Relaxed surfaces of CuScAs2O7 (C2)

Miller indices refer to the conventional cell with roughly a = 6.9 Å, b = 8.5 Å, c = 4.9 Å, beta = 103.1°. A slab's termination, or an adsorbate's site, needn't be the most stable one. Unless it was free, the lattice is the bulk crystal's, which may come from another functional.

A (001) slab (12 As, 6 Cu, 42 O and 6 Sc atoms), relaxed in r2SCAN:
66
Lattice="6.8602 0 0 0 8.4758 0 0 0 29.2309" pbc="T T F"
O 5.995 2.171 6.614
As 1.91 6.625 7.906
As 5.369 2.378 8.078
O 3.659 2.552 8.43
O 0.205 6.833 8.45
O 5.767 3.878 8.865
O 2.331 8.08 8.866
O 2.128 5.267 9.087
O 5.581 1.036 9.191
Cu 0.455 0.14 9.325
Cu 3.852 4.405 9.319
Sc 3.48 0.976 9.847
Sc 0.111 5.254 9.823
O 1.471 1.37 10.61
O 4.915 5.61 10.611
O 3.91 2.458 11.265
O 0.63 3.926 11.282
O 0.504 6.697 11.273
O 4.048 8.158 11.297
As 0.937 2.41 11.83
As 4.376 6.638 11.83
O 6.322 1.614 12.331
O 2.905 5.839 12.341
As 4.744 2.287 12.684
As 1.329 6.512 12.696
O 1.838 2.502 13.264
O 5.279 6.745 13.265
O 4.901 3.787 13.377
O 1.478 8.01 13.395
O 4.247 1.138 13.83
O 0.82 5.362 13.836
Sc 2.249 0.913 14.615
Cu 2.235 4.09 14.634
Sc 5.673 5.151 14.616
Cu 5.686 8.328 14.597
O 0.241 1.124 15.395
O 3.674 5.376 15.401
O 6.443 3.772 15.836
O 3.02 8.025 15.854
O 2.643 2.507 15.966
O 6.083 6.74 15.966
As 6.592 2.274 16.535
As 3.177 6.525 16.546
O 5.016 1.601 16.89
O 1.599 5.852 16.9
As 3.545 2.4 17.401
As 0.124 6.648 17.401
O 3.873 3.92 17.934
O 0.431 8.164 17.949
O 0.557 2.459 17.958
O 4.011 6.696 17.966
O 3.006 1.372 18.62
O 6.45 5.608 18.621
Sc 0.95 1.016 19.408
Sc 4.441 5.214 19.384
Cu 4.069 0.167 19.912
Cu 0.606 4.377 19.906
O 2.34 5.274 20.04
O 5.794 1.029 20.144
O 5.59 3.842 20.365
O 2.155 8.116 20.365
O 0.856 2.595 20.781
O 4.262 6.789 20.801
As 2.552 6.615 21.152
As 6.011 2.387 21.325
O 1.926 6.408 22.617

A (001) slab (6 As, 3 Cu, 21 O and 3 Sc atoms), relaxed in r2SCAN with the first 13 atoms held:
33
Lattice="5.4521 0 0 -1.1361 5.3324 0 0 0 28.803" pbc="T T F"
As 4.207 2.239 11.799
O 3.773 0.597 12.227
As 1.121 5.163 12.655
O 1.226 0.926 13.347
O 4.593 2.999 13.253
O 1.705 4.025 13.758
Sc 0.629 2.38 14.615
Cu 3.611 4.379 14.615
O 4.696 0.985 15.473
O 2.176 2.099 15.884
O -0.287 3.706 15.978
As 3.461 1.318 16.576
O 1.892 5.009 17.004
O 3.248 0.735 6.573
As 2.671 0.352 8.015
O 0.323 4.469 8.394
O 1.746 1.593 8.828
O 2.699 5.014 9.153
Cu 0.169 0.443 9.275
Sc 1.444 3.363 9.829
O -0.062 1.973 10.631
O 2.879 2.995 11.181
O 0.475 4.577 11.245
As 0.33 4.336 17.431
O 0.46 0.18 17.979
O 3.861 2.099 17.983
O 0.797 3.258 18.642
Sc -0.213 1.446 19.419
Cu 2.396 3.305 19.899
O 2.795 5.209 20.14
O 1.604 1.501 20.388
O 3.928 2.352 20.806
As 3.006 0.892 21.31

A (201) slab (20 As, 10 Cu, 70 O and 10 Sc atoms), relaxed in r2SCAN with the first 34 atoms held:
110
Lattice="8.4758 0 0 0 13.2838 0 0 0 27.2349" pbc="T T F"
O 1.207 3.851 11.573
O 5.445 10.493 11.573
As 2.377 5.004 11.968
As 6.615 11.646 11.968
Sc 1.008 1.876 12.384
Cu 4.186 1.876 12.384
Sc 5.246 8.517 12.384
Cu 8.424 8.517 12.384
As 6.615 5.389 12.8
As 2.377 12.031 12.8
O 5.445 6.542 13.195
O 1.207 13.184 13.195
O 8.105 5.746 13.427
O 3.867 12.388 13.427
O 5.919 4.005 13.617
O 2.555 5.47 13.577
O 1.681 10.647 13.617
O 6.793 12.112 13.577
O 2.555 2.54 13.658
O 6.793 9.182 13.658
O 8.105 2.264 13.808
O 3.867 8.906 13.808
O 5.445 1.468 14.04
O 1.207 8.109 14.04
As 6.615 2.621 14.434
As 2.377 9.263 14.434
Sc 1.008 6.134 14.851
Cu 4.186 6.134 14.851
Sc 5.246 12.776 14.851
Cu 8.424 12.776 14.851
As 2.377 3.006 15.267
As 6.615 9.648 15.267
O 1.207 4.159 15.662
O 5.445 10.801 15.662
As 2.278 3.429 7.728
As 6.517 10.1 7.744
O 3.837 3.952 8.459
O 5.871 8.541 8.497
O 6.852 0.854 8.575
O 1.557 4.843 8.568
O 2.485 7.377 8.604
O 7.937 10.396 8.619
O 3.631 0.526 8.677
Cu 3.234 5.737 8.722
O 5.339 11.127 8.684
O 1.557 2.249 8.885
O 7.818 6.515 8.917
O 7.169 3.545 9.117
O 2.589 9.848 9.201
Sc 5.356 13.033 9.233
O 1.134 12.864 9.27
O 5.101 6.164 9.364
As 2.223 0.796 9.536
As 6.447 7.251 9.469
As 7.059 1.998 9.794
Cu 0.101 4.912 9.852
Sc 0.889 10.919 9.898
Sc 5.218 4.169 10.014
As 2.358 8.271 10.015
Cu 4.227 10.297 10.084
O 5.5 2.173 10.555
O 0.941 8.82 10.775
O 8.219 1.569 10.892
O 3.784 8.451 10.947
O 1.951 6.337 11.02
O 6.663 7.836 11.062
O 6.018 12.95 11.095
O 2.615 1.185 11.157
O 6.794 4.953 11.205
O 2.528 11.547 11.22
O 3.871 4.335 11.501
O 8.115 11.099 11.498
O 3.877 3.553 15.737
O 8.109 10.317 15.734
O 6.766 3.104 16.015
O 2.556 9.699 16.03
O 6.853 0.183 16.078
O 1.781 1.702 16.14
O 2.425 6.815 16.173
O 6.189 8.315 16.215
O 8.022 6.2 16.288
O 3.981 13.083 16.343
O 5.179 5.832 16.459
O 1.262 12.479 16.679
Cu 8.465 4.355 17.151
As 6.596 6.38 17.22
Sc 0.98 10.483 17.221
Sc 5.127 3.733 17.337
Cu 4.339 9.739 17.383
As 2.821 12.653 17.441
As 6.461 0.572 17.698
As 2.209 7.4 17.766
O 0.863 8.488 17.871
Sc 1.118 1.619 18.002
O 5.372 1.788 17.964
O 6.827 4.804 18.034
O 2.931 11.106 18.118
O 3.58 8.136 18.318
O 5.795 12.402 18.35
Cu 7.472 8.915 18.513
O 7.869 0.842 18.558
O 1.101 3.525 18.551
O 3.699 4.256 18.616
O 6.723 7.274 18.631
O 2.614 0.514 18.66
O 1.633 6.11 18.738
O 5.795 9.809 18.667
O 8.075 10.7 18.775
As 2.279 4.552 19.49
As 6.516 11.223 19.507

A (20-1) slab (8 As, 4 Cu, 28 O and 4 Sc atoms), relaxed in r2SCAN with the first 20 atoms held:
44
Lattice="6.7692 0 0 1.4628 6.6092 0 0 0 26.7347" pbc="T T F"
O 3.317 4.211 11.137
O 2.919 0.185 11.938
O 1.703 6.326 11.963
Cu 3.011 2.351 12.106
As 6.558 2.879 12.138
As 3.191 5.61 12.074
Sc 6.463 6.482 12.106
O 6.181 4.487 12.25
O 5.144 1.972 12.275
O 1.128 2.454 13.076
O 3.415 4.897 13.658
O 6.295 6.602 14.241
O 5.897 2.576 15.042
O 3.218 2.108 15.067
As 4.706 1.392 15.178
Sc 1.209 2.264 15.211
Cu 5.989 4.742 15.211
As 2.767 5.27 15.243
O 0.927 0.269 15.354
O 1.353 4.363 15.379
O 4.761 0.091 7.529
O 0.441 1.704 8.031
Cu 8.014 6.505 8.318
O 1.472 4.293 8.61
O 3.794 6.014 8.848
As 3.763 0.356 8.857
As 7.039 3.1 8.905
O 5.539 3.815 8.862
O 3.29 1.973 9.087
Sc 3.551 3.965 9.095
O 6.323 6.578 10.103
O 7.309 2.584 10.588
O 4.185 4.852 16.062
O 4.875 0.666 16.731
O 1.146 2.306 17.343
O 6.321 4.439 17.784
O 2.281 5.006 18.025
Cu 0.779 0.456 18.092
Sc 4.359 4.617 18.098
As 4.446 1.042 18.411
O 4.019 2.656 18.544
As 0.988 3.727 18.489
O 3.089 0.049 18.672
O 5.866 0.641 19.169

A (11-1) slab (6 As, 3 Cu, 21 O and 3 Sc atoms), relaxed in r2SCAN with the first 11 atoms held:
33
Lattice="5.4521 0 0 -1.8814 6.5025 0 0 0 25.5832" pbc="T T F"
O 3.773 2.16 11.367
O 1.594 0.522 11.629
Sc 0.629 5.124 11.678
O 1.226 3.205 11.886
As 2.257 1.954 12.221
O 2.176 5.865 12.745
O -0.756 4.807 13.285
O 2.841 1.992 13.806
As 3.461 5.844 13.788
Cu -0.705 2.862 14.127
O 0.277 0.925 14.216
O 2.445 6.274 7.369
O 0.718 4.029 7.507
O 1.649 0.102 7.991
Sc 1.332 2.173 8.001
As 1.137 5.566 8.117
O 3.003 2.763 8.754
Cu 3.605 5.913 9.034
O 0.033 1.944 9.417
O 1.644 5.46 9.748
As 4.205 2.907 9.902
O -0.903 4.516 10.195
O 2.9 5.049 15.18
O 0.787 3.376 15.458
Sc 1.764 1.544 15.698
O -0.079 5.942 16.043
O 3.436 2.082 16.554
As 0.728 4.575 16.67
Cu 3.513 5.881 16.754
O 0.393 1.251 17.321
O 2.02 5.093 17.606
O -0.388 3.917 17.808
As 4.45 2.146 17.961
